Relaxed point defects in Zr3O (R32)

Each is one defect in a periodic cell, named by the atoms that it adds and removes. Nearby atoms may have rearranged, and its site needn't be the most stable one. Unless it was free, the lattice is the bulk crystal's, which may come from another functional.

One interstitial F atom (FO16Zr48), relaxed in LDA with the lattice free:
65
Lattice="-5.5487 -9.6107 0 -5.5487 9.6107 0 0 -25.6285 -10.2349" pbc="T T T"
Zr -6.51 -27.303 -10.198
Zr -3.619 -25.626 -10.198
Zr -6.516 -23.961 -10.198
O -5.548 -32.037 -8.969
O -5.552 -22.418 -8.962
O -8.313 -17.622 -8.962
O -2.779 -17.629 -8.962
Zr -4.594 -23.995 -7.688
Zr -7.369 -22.439 -7.661
Zr -4.666 -20.831 -7.662
Zr -7.382 -19.182 -7.662
Zr -1.853 -19.192 -7.661
Zr -10.158 -17.664 -7.688
Zr -4.596 -17.655 -7.662
Zr -7.423 -16.039 -7.661
Zr -1.893 -16.01 -7.688
Zr -4.597 -14.375 -7.681
Zr -7.374 -12.861 -7.681
Zr -4.674 -11.212 -7.681
O -5.548 -19.223 -6.393
O -8.316 -14.433 -6.409
O -2.764 -14.404 -6.409
O -5.565 -9.61 -6.409
Zr -6.428 -17.627 -5.103
Zr -9.271 -15.98 -5.12
Zr -3.721 -15.967 -5.14
Zr -6.491 -14.462 -5.128
Zr -0.946 -14.458 -5.12
Zr -9.191 -12.822 -5.14
Zr -3.651 -12.809 -5.128
Zr -6.502 -11.176 -5.128
Zr -0.942 -11.171 -5.103
Zr -3.732 -9.658 -5.14
Zr -9.276 -9.649 -5.103
Zr -6.428 -8.009 -5.12
O -5.538 -16.013 -3.841
O -8.323 -11.226 -3.841
O -2.784 -11.208 -3.841
O -5.548 -6.409 -3.837
Zr -4.655 -14.399 -2.58
Zr -7.366 -12.798 -2.58
Zr -4.624 -11.251 -2.58
Zr -7.432 -9.622 -2.567
Zr -1.929 -9.612 -2.601
Zr -4.591 -7.976 -2.575
Zr -10.132 -7.941 -2.601
Zr -7.384 -6.454 -2.575
Zr -1.823 -6.434 -2.567
Zr -4.67 -4.796 -2.575
Zr -7.389 -3.17 -2.567
Zr -4.583 -1.672 -2.601
O -5.545 -3.201 -1.277
F -5.548 -0.002 -1.29
O -8.32 1.595 -1.277
O -2.779 1.601 -1.277
O -5.548 6.406 -1.279
Zr -6.43 -4.802 -0.002
Zr -3.693 -3.174 -0.008
Zr -9.223 -0.022 -0.008
Zr -0.95 1.635 -0.002
Zr -9.265 3.162 -0.002
Zr -3.729 3.191 -0.008
Zr -6.446 4.815 -0.001
Zr -3.722 6.423 -0.001
Zr -6.477 7.979 -0.001
